Relaxed structures from a DFT study of a free-standing (100) film of 3 cation layers cut from cubic (fluorite, Fm-3m) CeO2; bare

They can include metastable forms, forms that only their symmetry keeps from distorting, and reference structures, such as a clean host or a free molecule. Many lattices were held, and may come from another functional. Learned potentials proposed many of the starting structures, and made any amorphous part.

A film (6 Ce and 12 O atoms), relaxed in r2SCAN+rVV10:
18
Lattice="5.4268 0 0 0 5.4268 0 0 0 21.5" pbc="T T F"
O 4.07 1.377 6.992
O 1.357 4.091 6.992
Ce 5.424 0.02 7.99
Ce 2.71 2.733 7.99
O 1.354 1.376 9.082
O 4.067 4.089 9.082
O 4.067 1.375 9.637
O 1.354 4.089 9.637
Ce 2.711 0.018 10.75
Ce 5.424 2.732 10.75
O 1.354 1.374 11.863
O 4.068 4.087 11.863
O 4.067 1.373 12.418
O 1.354 4.087 12.418
Ce 5.423 0.016 13.51
Ce 2.709 2.729 13.51
O 1.354 1.374 14.508
O 4.068 4.088 14.508
